Relaxed surfaces of NiGeB2O6 (R-3)

Miller indices refer to the conventional cell with roughly a = 4.6 Å, c = 14.2 Å. A slab's termination, or an adsorbate's site, needn't be the most stable one. Unless it was free, the lattice is the bulk crystal's, which may come from another functional.

A (0001) slab with OH added as an adsorbate (16 B, 8 Ge, 1 H, 8 Ni and 49 O atoms, net moment 15 μB), relaxed in r2SCAN+U with the first 22 atoms held:
82
Lattice="4.5676 7.9114 0 -4.5676 7.9114 0 0 0 23.4796" pbc="T T F"
Ni -0.007 0.012 6.297
Ni -0.007 7.923 6.297
O -0.933 6.427 6.931
O 3.635 6.427 6.931
O -2.809 7.818 6.903
O 1.759 7.818 6.902
O -0.822 1.547 6.951
O 1.349 2.465 7.004
B 0.015 2.687 7.026
O -3.093 5.454 7.018
O 1.475 5.455 7.018
B -2.307 6.517 6.995
B 2.262 6.517 6.995
O -0.822 9.458 6.951
O 1.349 10.376 7.004
B 0.015 10.598 7.025
O -0.595 3.871 7.061
O -0.595 11.782 7.06
Ge 0.024 5.2 8.105
Ge -2.311 9.297 8.132
Ge 2.257 9.297 8.131
Ge 0.024 13.111 8.104
B -2.265 3.96 9.217
O -1.513 5.107 9.229
O 0.594 6.684 9.201
B -0.024 7.903 9.214
B 4.544 7.903 9.215
O -1.4 7.992 9.177
O 3.168 7.993 9.179
O -3.835 9.05 9.235
O 0.734 9.05 9.236
B -2.265 11.871 9.215
O -1.513 13.019 9.228
O 0.595 14.595 9.2
O 0.935 4.028 9.268
O -1.656 10.632 9.259
O 2.91 10.632 9.261
O 0.935 11.94 9.271
Ni 0.013 2.644 10.52
Ni -2.305 6.585 10.464
Ni 2.263 6.585 10.463
Ni 0.015 10.554 10.519
O 1.342 5.2 11.71
O -0.638 6.51 11.731
O -3.025 8.086 11.734
O 1.542 8.092 11.741
O 1.342 13.11 11.727
O -0.635 14.416 11.724
O -0.779 4.126 11.767
B -0.024 5.273 11.772
O -0.891 9.145 11.792
O 3.675 9.147 11.798
B -2.269 9.233 11.764
B 2.299 9.238 11.769
O -2.884 10.454 11.768
O 1.683 10.458 11.789
O -0.776 12.028 11.762
B -0.026 13.178 11.776
Ge 0.017 7.857 12.847
Ge 0.02 15.76 12.845
Ge -2.309 4.028 12.888
Ge 2.252 4.015 12.87
O 2.857 5.348 13.929
O -1.712 5.383 13.941
O 0.565 1.395 14.043
B 0.042 2.694 13.988
O 0.808 3.772 13.956
B 2.248 6.537 13.952
B -2.328 6.567 13.962
O -3.662 6.754 13.978
O 0.907 6.751 13.968
O -1.521 7.736 14.017
O 3.086 7.678 14.02
B 0.024 10.591 13.994
O -1.35 10.661 14.029
O 0.799 11.669 13.972
O -1.336 2.791 14.055
O 0.544 9.302 14.084
Ni 2.306 9.216 14.717
Ni -2.289 9.225 14.878
H -2.672 11.167 16.128
O -2.69 10.213 16.296

A (0001) slab with OH added as an adsorbate (16 B, 8 Ge, 1 H, 8 Ni and 49 O atoms, net moment 17 μB), relaxed in r2SCAN+U with the first 22 atoms held:
82
Lattice="4.5676 7.9114 0 -4.5676 7.9114 0 0 0 23.4796" pbc="T T F"
Ni -0.007 0.012 6.297
Ni -0.007 7.923 6.297
O -0.933 6.427 6.931
O 3.635 6.427 6.931
O -2.809 7.818 6.903
O 1.759 7.818 6.902
O -0.822 1.547 6.951
O 1.349 2.465 7.004
B 0.015 2.687 7.026
O -3.093 5.454 7.018
O 1.475 5.455 7.018
B -2.307 6.517 6.995
B 2.262 6.517 6.995
O -0.822 9.458 6.951
O 1.349 10.376 7.004
B 0.015 10.598 7.025
O -0.595 3.871 7.061
O -0.595 11.782 7.06
Ge 0.024 5.2 8.105
Ge -2.311 9.297 8.132
Ge 2.257 9.297 8.131
Ge 0.024 13.111 8.104
B -2.265 3.96 9.217
O -1.513 5.107 9.229
O 0.594 6.684 9.201
B -0.024 7.903 9.214
B 4.545 7.903 9.215
O -1.4 7.992 9.177
O 3.169 7.993 9.179
O 0.733 9.049 9.235
O -3.835 9.05 9.237
B -2.265 11.871 9.214
O -1.514 13.019 9.226
O 0.596 14.595 9.2
O 0.935 4.027 9.267
O -1.656 10.632 9.259
O 2.91 10.632 9.262
O 0.935 11.94 9.27
Ni 0.012 2.646 10.521
Ni -2.305 6.584 10.465
Ni 2.262 6.585 10.46
Ni 0.016 10.552 10.519
O 1.339 5.2 11.71
O -0.638 6.512 11.732
O -3.027 8.088 11.738
O 1.546 8.093 11.738
O 1.341 13.109 11.725
O -0.636 14.414 11.717
O -0.78 4.125 11.77
B -0.028 5.271 11.776
O -0.893 9.143 11.787
O 3.68 9.148 11.809
B -2.269 9.234 11.759
B 2.303 9.238 11.771
O -2.887 10.455 11.771
O 1.687 10.458 11.788
O -0.777 12.026 11.758
B -0.026 13.175 11.77
Ge 0.024 7.854 12.848
Ge 0.018 15.748 12.842
Ge -2.315 4.03 12.894
Ge 2.25 4.022 12.87
O -1.704 5.374 13.937
O 2.871 5.351 13.918
B 0.031 2.713 13.996
O 0.807 3.781 13.964
B 2.258 6.537 13.954
B -2.322 6.555 13.97
O -3.655 6.759 13.974
O 0.922 6.756 13.969
O -1.501 7.721 14.027
O 3.096 7.681 14.025
B 0.014 10.597 13.982
O -1.367 10.662 14.025
O 0.793 11.669 13.974
O 0.558 1.415 14.071
O -1.344 2.794 14.064
O 0.536 9.308 14.056
Ni 2.289 9.212 14.708
Ni -2.293 9.21 14.833
O -2.107 9.308 16.593
H -1.933 10.215 16.877

A (0001) slab with O added as an adsorbate (16 B, 8 Ge, 8 Ni and 49 O atoms, net moment 14 μB), relaxed in r2SCAN+U with the first 22 atoms held:
81
Lattice="4.5676 7.9114 0 -4.5676 7.9114 0 0 0 23.4796" pbc="T T F"
Ni -0.007 0.012 6.297
Ni -0.007 7.923 6.297
O -0.933 6.427 6.931
O 3.635 6.427 6.931
O -2.809 7.818 6.903
O 1.759 7.818 6.902
O -0.822 1.547 6.951
O 1.349 2.465 7.004
B 0.015 2.687 7.026
O -3.093 5.454 7.018
O 1.475 5.455 7.018
B -2.307 6.517 6.995
B 2.262 6.517 6.995
O -0.822 9.458 6.951
O 1.349 10.376 7.004
B 0.015 10.598 7.025
O -0.595 3.871 7.061
O -0.595 11.782 7.06
Ge 0.024 5.2 8.105
Ge -2.311 9.297 8.132
Ge 2.257 9.297 8.131
Ge 0.024 13.111 8.104
B -2.265 3.959 9.213
O -1.513 5.106 9.228
O 0.596 6.684 9.198
B -0.023 7.904 9.214
B 4.543 7.904 9.215
O -1.399 7.993 9.178
O 3.167 7.992 9.177
O -3.835 9.05 9.236
O 0.732 9.051 9.234
B -2.265 11.872 9.219
O -1.512 13.018 9.231
O 0.594 14.595 9.201
O 0.935 4.029 9.273
O -1.658 10.631 9.264
O 2.914 10.632 9.257
O 0.935 11.937 9.265
Ni 0.017 2.642 10.522
Ni -2.303 6.588 10.457
Ni 2.259 6.583 10.465
Ni 0.012 10.555 10.518
O 1.342 5.19 11.735
O -0.633 6.501 11.711
O -3.024 8.093 11.736
O 1.538 8.086 11.726
O 1.334 13.115 11.696
O -0.645 14.425 11.733
O -0.776 4.11 11.771
B -0.025 5.263 11.78
O -0.887 9.147 11.807
O 3.674 9.145 11.792
B -2.264 9.236 11.775
B 2.297 9.232 11.76
O -2.878 10.457 11.8
O 1.683 10.455 11.759
O -0.78 12.038 11.776
B -0.032 13.188 11.772
Ge 0.021 7.841 12.841
Ge 0.018 15.771 12.844
Ge 2.265 4.023 12.903
Ge 2.239 11.939 12.854
O -1.705 5.357 13.901
B -2.321 6.541 13.948
O 0.815 11.683 13.948
O -1.35 2.744 14.032
B 0.033 2.664 14.023
O 0.805 3.744 13.996
O 2.852 5.389 13.954
B 2.212 6.564 13.969
O -3.663 6.749 13.959
O 0.879 6.728 13.964
O -1.483 7.686 14.022
O 3.013 7.742 14.005
O 0.629 9.306 14.046
B 0.069 10.595 13.992
O 0.55 1.378 14.072
O -1.31 10.68 14.07
Ni -2.27 9.214 14.739
Ni 2.347 9.264 14.902
O 2.913 9.776 16.324

A (0001) slab with O added as an adsorbate (16 B, 8 Ge, 8 Ni and 49 O atoms, net moment 14 μB), relaxed in r2SCAN+U with the first 22 atoms held:
81
Lattice="4.5676 7.9114 0 -4.5676 7.9114 0 0 0 23.4796" pbc="T T F"
Ni -0.007 0.012 6.297
Ni -0.007 7.923 6.297
O -0.933 6.427 6.931
O 3.635 6.427 6.931
O -2.809 7.818 6.903
O 1.759 7.818 6.902
O -0.822 1.547 6.951
O 1.349 2.465 7.004
B 0.015 2.687 7.026
O -3.093 5.454 7.018
O 1.475 5.455 7.018
B -2.307 6.517 6.995
B 2.262 6.517 6.995
O -0.822 9.458 6.951
O 1.349 10.376 7.004
B 0.015 10.598 7.025
O -0.595 3.871 7.061
O -0.595 11.782 7.06
Ge 0.024 5.2 8.105
Ge -2.311 9.297 8.132
Ge 2.257 9.297 8.131
Ge 0.024 13.111 8.104
B -2.266 3.961 9.215
O -1.514 5.108 9.228
O 0.595 6.685 9.198
B -0.024 7.905 9.214
B 4.542 7.904 9.215
O -1.4 7.994 9.179
O 3.167 7.993 9.177
O -3.836 9.05 9.236
O 0.732 9.052 9.235
B -2.266 11.873 9.218
O -1.513 13.019 9.231
O 0.592 14.596 9.201
O 0.934 4.029 9.271
O -1.658 10.633 9.262
O 2.911 10.633 9.26
O 0.934 11.94 9.269
Ni 0.013 2.642 10.522
Ni -2.31 6.591 10.462
Ni 2.259 6.587 10.464
Ni 0.009 10.558 10.521
O 1.336 5.199 11.724
O -0.641 6.505 11.713
O -3.033 8.096 11.739
O 1.534 8.093 11.73
O 1.333 13.118 11.712
O -0.647 14.428 11.736
O -0.781 4.116 11.767
B -0.031 5.267 11.772
O -0.896 9.148 11.804
B -2.273 9.239 11.77
B 2.291 9.24 11.765
O 3.665 9.152 11.795
O -2.884 10.464 11.787
O 1.674 10.462 11.776
O -0.781 12.039 11.776
B -0.033 13.19 11.778
Ge 0.017 7.841 12.838
Ge -2.324 4.032 12.87
Ge 2.249 4.034 12.894
Ge 0.005 15.773 12.858
O -1.703 5.363 13.913
O 2.853 5.381 13.94
O 0.538 1.405 14.026
B 0.014 2.691 13.997
O 0.797 3.762 13.987
B -2.314 6.549 13.955
B 2.232 6.567 13.97
O -3.652 6.765 13.974
O 0.895 6.751 13.97
O -1.474 7.694 14.03
O 3.047 7.725 14.032
O 0.588 9.327 14.039
B 0.036 10.617 13.983
O 0.808 11.691 13.972
O -1.367 2.78 14.06
O -1.337 10.696 14.064
Ni -2.296 9.218 14.711
Ni 2.275 9.26 14.874
O 3.312 9.254 16.286

A (0001) slab with O added as an adsorbate (16 B, 8 Ge, 8 Ni and 49 O atoms, net moment 16 μB), relaxed in r2SCAN+U with the first 22 atoms held:
81
Lattice="4.5676 7.9114 0 -4.5676 7.9114 0 0 0 23.4796" pbc="T T F"
Ni -0.007 0.012 6.297
Ni -0.007 7.923 6.297
O -0.933 6.427 6.931
O 3.635 6.427 6.931
O -2.809 7.818 6.903
O 1.759 7.818 6.902
O -0.822 1.547 6.951
O 1.349 2.465 7.004
B 0.015 2.687 7.026
O -3.093 5.454 7.018
O 1.475 5.455 7.018
B -2.307 6.517 6.995
B 2.262 6.517 6.995
O -0.822 9.458 6.951
O 1.349 10.376 7.004
B 0.015 10.598 7.025
O -0.595 3.871 7.061
O -0.595 11.782 7.06
Ge 0.024 5.2 8.105
Ge -2.311 9.297 8.132
Ge 2.257 9.297 8.131
Ge 0.024 13.111 8.104
B -2.264 3.96 9.213
O -1.512 5.107 9.226
O 0.597 6.684 9.199
B -0.022 7.904 9.214
B 4.544 7.903 9.214
O -1.398 7.994 9.178
O 3.168 7.991 9.177
O -3.834 9.049 9.235
O 0.734 9.051 9.236
B -2.265 11.872 9.218
O -1.512 13.019 9.23
O 0.595 14.595 9.201
O 0.936 4.029 9.27
O -1.657 10.632 9.263
O 2.913 10.632 9.258
O 0.936 11.939 9.267
Ni 0.017 2.642 10.519
Ni -2.303 6.586 10.458
Ni 2.262 6.583 10.466
Ni 0.013 10.558 10.52
O 1.343 5.194 11.725
O -0.634 6.502 11.715
O -3.02 8.094 11.737
O 1.54 8.089 11.736
O 1.339 13.115 11.706
O -0.639 14.425 11.732
O -0.776 4.114 11.761
B -0.024 5.263 11.772
O -0.886 9.149 11.811
O 3.675 9.145 11.791
B -2.263 9.239 11.772
B 2.298 9.235 11.759
O -2.878 10.458 11.79
O 1.681 10.457 11.77
O -0.778 12.038 11.769
B -0.027 13.186 11.774
Ge 0.018 7.837 12.844
Ge 0.026 15.767 12.845
Ge -2.319 4.027 12.867
Ge 2.26 4.028 12.895
O -1.697 5.355 13.912
O 2.866 5.377 13.937
B 0.021 2.687 13.988
O -1.362 2.752 14.032
O 0.798 3.758 13.975
B -2.309 6.54 13.955
B 2.237 6.553 13.968
O 0.905 6.745 13.965
O -3.648 6.758 13.967
O -1.472 7.685 14.029
O 3.055 7.723 14.024
B 0.041 10.62 14.001
O 0.81 11.691 13.959
O 0.537 1.396 14.061
O 0.578 9.323 14.071
O -1.335 10.7 14.068
Ni -2.279 9.214 14.722
Ni 2.301 9.223 14.842
O 2.421 9.161 16.567

A (0001) slab with O added as an adsorbate (16 B, 8 Ge, 8 Ni and 49 O atoms, net moment 16 μB), relaxed in r2SCAN+U with the first 22 atoms held:
81
Lattice="4.5676 7.9114 0 -4.5676 7.9114 0 0 0 23.4796" pbc="T T F"
Ni -0.007 0.012 6.297
Ni -0.007 7.923 6.297
O -0.933 6.427 6.931
O 3.635 6.427 6.931
O -2.809 7.818 6.903
O 1.759 7.818 6.902
O -0.822 1.547 6.951
O 1.349 2.465 7.004
B 0.015 2.687 7.026
O -3.093 5.454 7.018
O 1.475 5.455 7.018
B -2.307 6.517 6.995
B 2.262 6.517 6.995
O -0.822 9.458 6.951
O 1.349 10.376 7.004
B 0.015 10.598 7.025
O -0.595 3.871 7.061
O -0.595 11.782 7.06
Ge 0.024 5.2 8.105
Ge -2.311 9.297 8.132
Ge 2.257 9.297 8.131
Ge 0.024 13.111 8.104
B -2.265 3.96 9.214
O -1.513 5.107 9.227
O 0.595 6.684 9.198
B -0.023 7.904 9.212
B 4.543 7.903 9.215
O -1.398 7.994 9.177
O 3.167 7.992 9.177
O -3.835 9.049 9.236
O 0.733 9.051 9.233
B -2.266 11.871 9.218
O -1.513 13.018 9.23
O 0.594 14.595 9.201
O 0.935 4.028 9.271
O -1.657 10.632 9.263
O 2.912 10.632 9.258
O 0.935 11.938 9.267
Ni 0.015 2.641 10.524
Ni -2.303 6.59 10.459
Ni 2.259 6.583 10.465
Ni 0.013 10.554 10.52
O 1.342 5.19 11.729
O -0.631 6.504 11.712
O -3.023 8.091 11.74
O 1.538 8.093 11.727
O 1.336 13.119 11.7
O -0.644 14.422 11.731
O -0.776 4.114 11.768
B -0.024 5.263 11.775
O -0.883 9.146 11.812
O 3.67 9.148 11.793
B -2.264 9.233 11.774
B 2.297 9.24 11.762
O -2.875 10.456 11.79
O 1.68 10.463 11.771
O -0.777 12.034 11.771
B -0.032 13.185 11.77
Ge 0.03 7.838 12.84
Ge -2.326 4.041 12.86
Ge 2.259 4.018 12.898
Ge 0.01 15.763 12.854
O -1.691 5.367 13.905
O 2.853 5.362 13.946
O 0.523 1.392 14.035
B 0.006 2.682 14.011
O 0.802 3.74 13.998
B 2.232 6.549 13.966
B -2.299 6.554 13.956
O 0.895 6.738 13.963
O -3.637 6.767 13.972
O -1.46 7.704 14.037
O 3.047 7.701 14.004
B 0.059 10.618 13.99
O 0.805 11.709 13.954
O -1.381 2.782 14.062
O 0.641 9.34 14.056
O -1.317 10.675 14.063
Ni -2.308 9.22 14.718
Ni 2.336 9.246 14.869
O 3.379 9.124 16.19

A (0001) slab with O added as an adsorbate (16 B, 8 Ge, 8 Ni and 49 O atoms, net moment 18 μB), relaxed in r2SCAN+U with the first 22 atoms held:
81
Lattice="4.5676 7.9114 0 -4.5676 7.9114 0 0 0 23.4796" pbc="T T F"
Ni -0.007 0.012 6.297
Ni -0.007 7.923 6.297
O -0.933 6.427 6.931
O 3.635 6.427 6.931
O -2.809 7.818 6.903
O 1.759 7.818 6.902
O -0.822 1.547 6.951
O 1.349 2.465 7.004
B 0.015 2.687 7.026
O -3.093 5.454 7.018
O 1.475 5.455 7.018
B -2.307 6.517 6.995
B 2.262 6.517 6.995
O -0.822 9.458 6.951
O 1.349 10.376 7.004
B 0.015 10.598 7.025
O -0.595 3.871 7.061
O -0.595 11.782 7.06
Ge 0.024 5.2 8.105
Ge -2.311 9.297 8.132
Ge 2.257 9.297 8.131
Ge 0.024 13.111 8.104
B -2.266 3.96 9.214
O -1.514 5.107 9.225
O 0.595 6.684 9.204
B -0.023 7.904 9.216
B 4.543 7.903 9.213
O -1.399 7.993 9.18
O 3.167 7.991 9.177
O -3.835 9.049 9.234
O 0.735 9.05 9.239
B -2.265 11.873 9.217
O -1.513 13.02 9.228
O 0.594 14.595 9.2
O 0.935 4.031 9.272
O -1.657 10.633 9.26
O 2.911 10.632 9.257
O 0.935 11.939 9.266
Ni 0.011 2.643 10.516
Ni -2.307 6.578 10.46
Ni 2.265 6.583 10.467
Ni 0.014 10.562 10.521
O 1.335 5.207 11.737
O -0.635 6.507 11.73
O -3.014 8.092 11.726
O 1.341 13.104 11.711
O -0.633 14.42 11.731
O -0.782 4.117 11.753
B -0.033 5.264 11.775
O 1.543 8.086 11.756
O 3.677 9.139 11.778
B -2.263 9.241 11.76
O -0.887 9.154 11.805
B 2.302 9.236 11.761
O -2.885 10.457 11.776
O 1.68 10.453 11.771
O -0.79 12.036 11.764
B -0.026 13.177 11.776
Ge 0.013 7.849 12.843
Ge -4.524 7.854 12.834
Ge -2.315 4.011 12.887
Ge 2.234 4.02 12.89
O -1.683 5.35 13.918
O 2.845 5.361 13.937
O 0.782 11.726 13.948
O 0.533 1.396 14.047
O -1.394 2.728 14.031
B -0.016 2.68 13.985
O 0.764 3.755 13.959
B -2.297 6.534 13.953
B 2.266 6.552 13.975
O -3.631 6.757 13.96
O 0.94 6.828 14.031
O -1.464 7.686 14.027
O 3.114 7.696 14.021
B 0.012 10.659 13.996
O 0.529 9.361 14.068
O -1.365 10.72 14.065
Ni -2.287 9.216 14.706
Ni 2.218 9.107 14.818
O 2.467 9.459 16.484

A (0001) slab with O2H added as an adsorbate (16 B, 8 Ge, 1 H, 8 Ni and 50 O atoms, net moment 15 μB), relaxed in r2SCAN+U with the first 22 atoms held:
83
Lattice="4.5676 7.9114 0 -4.5676 7.9114 0 0 0 23.4796" pbc="T T F"
Ni -0.007 0.012 6.297
Ni -0.007 7.923 6.297
O -0.933 6.427 6.931
O 3.635 6.427 6.931
O -2.809 7.818 6.903
O 1.759 7.818 6.902
O -0.822 1.547 6.951
O 1.349 2.465 7.004
B 0.015 2.687 7.026
O -3.093 5.454 7.018
O 1.475 5.455 7.018
B -2.307 6.517 6.995
B 2.262 6.517 6.995
O -0.822 9.458 6.951
O 1.349 10.376 7.004
B 0.015 10.598 7.025
O -0.595 3.871 7.061
O -0.595 11.782 7.06
Ge 0.024 5.2 8.105
Ge -2.311 9.297 8.132
Ge 2.257 9.297 8.131
Ge 0.024 13.111 8.104
B -2.265 3.96 9.217
O -1.513 5.107 9.23
O 0.594 6.684 9.202
B -0.024 7.904 9.216
B 4.544 7.903 9.214
O -1.399 7.993 9.178
O 3.168 7.993 9.179
O 0.734 9.049 9.237
O -3.835 9.05 9.235
B -2.265 11.872 9.214
O -1.514 13.02 9.225
O 0.596 14.595 9.199
O 0.935 4.027 9.268
O -1.656 10.633 9.258
O 2.91 10.632 9.263
O 0.935 11.939 9.269
Ni 0.011 2.642 10.52
Ni -2.305 6.586 10.463
Ni 2.262 6.589 10.462
Ni 0.016 10.552 10.52
O 1.339 5.202 11.71
O -0.639 6.508 11.73
O -3.024 8.092 11.73
O 1.342 13.107 11.717
O -0.634 14.417 11.714
O -0.777 4.121 11.771
B -0.028 5.27 11.773
O 1.54 8.091 11.751
O -0.89 9.145 11.793
O 3.677 9.146 11.81
B -2.266 9.237 11.764
B 2.299 9.234 11.777
O -2.887 10.457 11.77
O 1.684 10.457 11.797
O -0.776 12.029 11.755
B -0.026 13.179 11.766
Ge 0.032 15.752 12.843
Ge -2.316 4.037 12.889
Ge 2.249 4.022 12.86
Ge 0.007 7.844 12.862
O 2.877 5.344 13.917
O -1.704 5.372 13.943
B 0.04 2.712 13.989
O 0.816 3.784 13.977
B 2.266 6.532 13.952
B -2.316 6.566 13.972
O -3.654 6.743 13.954
O 0.93 6.753 13.975
O -1.494 7.716 14.031
O 3.105 7.674 14.028
B 0.015 10.59 13.976
O -1.369 10.652 14.008
O 0.788 11.666 13.977
O 0.565 1.421 14.06
O -1.338 2.797 14.06
O 0.533 9.304 14.078
Ni 2.3 9.21 14.687
Ni -2.28 9.255 14.866
O -2.854 8.43 16.404
O -1.717 9.036 16.974
H -2.075 9.812 17.441

A (0001) slab with O2H added as an adsorbate (16 B, 8 Ge, 1 H, 8 Ni and 50 O atoms, net moment 15 μB), relaxed in r2SCAN+U with the first 22 atoms held:
83
Lattice="4.5676 7.9114 0 -4.5676 7.9114 0 0 0 23.4796" pbc="T T F"
Ni -0.007 0.012 6.297
Ni -0.007 7.923 6.297
O -0.933 6.427 6.931
O 3.635 6.427 6.931
O -2.809 7.818 6.903
O 1.759 7.818 6.902
O -0.822 1.547 6.951
O 1.349 2.465 7.004
B 0.015 2.687 7.026
O -3.093 5.454 7.018
O 1.475 5.455 7.018
B -2.307 6.517 6.995
B 2.262 6.517 6.995
O -0.822 9.458 6.951
O 1.349 10.376 7.004
B 0.015 10.598 7.025
O -0.595 3.871 7.061
O -0.595 11.782 7.06
Ge 0.024 5.2 8.105
Ge -2.311 9.297 8.132
Ge 2.257 9.297 8.131
Ge 0.024 13.111 8.104
B -2.266 3.961 9.215
O -1.513 5.108 9.227
O 0.595 6.684 9.201
B -0.023 7.903 9.216
B 4.544 7.902 9.214
O -1.399 7.992 9.178
O 3.168 7.991 9.177
O -3.833 9.048 9.238
O 0.734 9.05 9.236
B -2.265 11.873 9.215
O -1.513 13.021 9.228
O 0.595 14.594 9.204
O 0.936 4.03 9.268
O -1.657 10.634 9.256
O 2.91 10.633 9.258
O 0.935 11.942 9.272
Ni 0.016 2.648 10.514
Ni -2.299 6.582 10.463
Ni 2.261 6.582 10.468
Ni 0.007 10.556 10.518
O 1.347 5.193 11.723
O -0.628 6.505 11.723
O 1.541 8.09 11.744
O 1.344 13.124 11.738
O -0.63 14.424 11.74
O -0.778 4.119 11.759
B -0.02 5.266 11.773
O -3.023 8.077 11.757
O -0.892 9.14 11.791
B -2.266 9.233 11.776
B 2.29 9.239 11.752
O 3.666 9.152 11.772
O -2.883 10.451 11.768
O 1.673 10.459 11.775
O -0.775 12.036 11.757
B -0.025 13.181 11.778
Ge 0.015 15.792 12.826
Ge -2.314 4.016 12.88
Ge 2.259 4.009 12.891
Ge 0.016 7.85 12.857
O -1.69 5.36 13.915
O 2.876 5.351 13.931
O 0.545 1.402 14.005
B 0.028 2.693 13.96
O -1.35 2.788 14.036
O 0.804 3.765 13.969
B 2.265 6.536 13.956
B -2.26 6.555 13.957
O -3.637 6.766 14.034
O 0.934 6.764 13.975
O -1.481 7.705 14.009
O 3.114 7.677 14.036
B 0.009 10.611 13.985
O -1.363 10.676 14.031
O 0.8 11.677 13.967
O 0.53 9.316 14.077
Ni 2.29 9.214 14.698
Ni -2.29 9.227 14.884
H -3.939 7.112 15.29
O -3.996 7.449 16.353
O -3.074 8.379 16.494

A (0001) slab (16 B, 8 Ge, 8 Ni and 48 O atoms, net moment 16 μB), relaxed in r2SCAN+U with the first 22 atoms held:
80
Lattice="4.5676 7.9114 0 -4.5676 7.9114 0 0 0 23.4796" pbc="T T F"
Ni -0.007 0.012 6.297
Ni -0.007 7.923 6.297
O -0.933 6.427 6.931
O 3.635 6.427 6.931
O -2.809 7.818 6.903
O 1.759 7.818 6.902
O -0.822 1.547 6.951
O 1.349 2.465 7.004
B 0.015 2.687 7.026
O -3.093 5.454 7.018
O 1.475 5.455 7.018
B -2.307 6.517 6.995
B 2.262 6.517 6.995
O -0.822 9.458 6.951
O 1.349 10.376 7.004
B 0.015 10.598 7.025
O -0.595 3.871 7.061
O -0.595 11.782 7.06
Ge 0.024 5.2 8.105
Ge -2.311 9.297 8.132
Ge 2.257 9.297 8.131
Ge 0.024 13.111 8.104
B -2.265 3.96 9.215
O -1.513 5.108 9.226
O 0.595 6.684 9.2
B -0.024 7.903 9.215
B 4.544 7.903 9.215
O -1.399 7.993 9.179
O 3.169 7.993 9.179
O -3.834 9.05 9.238
O 0.734 9.049 9.237
B -2.265 11.872 9.215
O -1.513 13.019 9.226
O 0.595 14.596 9.2
O 0.935 4.028 9.268
O -1.657 10.632 9.26
O 2.911 10.632 9.26
O 0.935 11.939 9.268
Ni 0.014 2.644 10.52
Ni -2.305 6.585 10.463
Ni 2.262 6.586 10.463
Ni 0.014 10.553 10.52
O 1.342 5.201 11.715
O -0.635 6.508 11.723
O -3.025 8.09 11.745
O 1.542 8.09 11.745
O 1.342 13.112 11.714
O -0.634 14.419 11.723
O -0.777 4.121 11.757
B -0.026 5.268 11.767
O -0.892 9.146 11.804
O 3.676 9.147 11.806
B -2.268 9.237 11.768
B 2.3 9.236 11.768
O -2.886 10.456 11.783
O 1.681 10.455 11.783
O -0.777 12.031 11.757
B -0.026 13.179 11.767
Ge -2.315 4.028 12.877
Ge 2.252 4.029 12.878
Ge 0.019 7.843 12.851
Ge 0.021 15.754 12.852
O -1.697 5.357 13.923
O 2.871 5.357 13.925
B 0.016 2.713 13.988
O 0.802 3.775 13.965
B -2.306 6.541 13.96
B 2.263 6.541 13.959
O -3.64 6.764 13.981
O 0.928 6.763 13.979
O -1.469 7.681 14.035
O 3.1 7.681 14.034
B 0.016 10.623 13.989
O 0.803 11.684 13.966
O 0.519 1.412 14.082
O -1.357 2.802 14.052
O 0.518 9.321 14.081
O -1.358 10.713 14.054
Ni -2.284 9.217 14.687
Ni 2.284 9.217 14.684
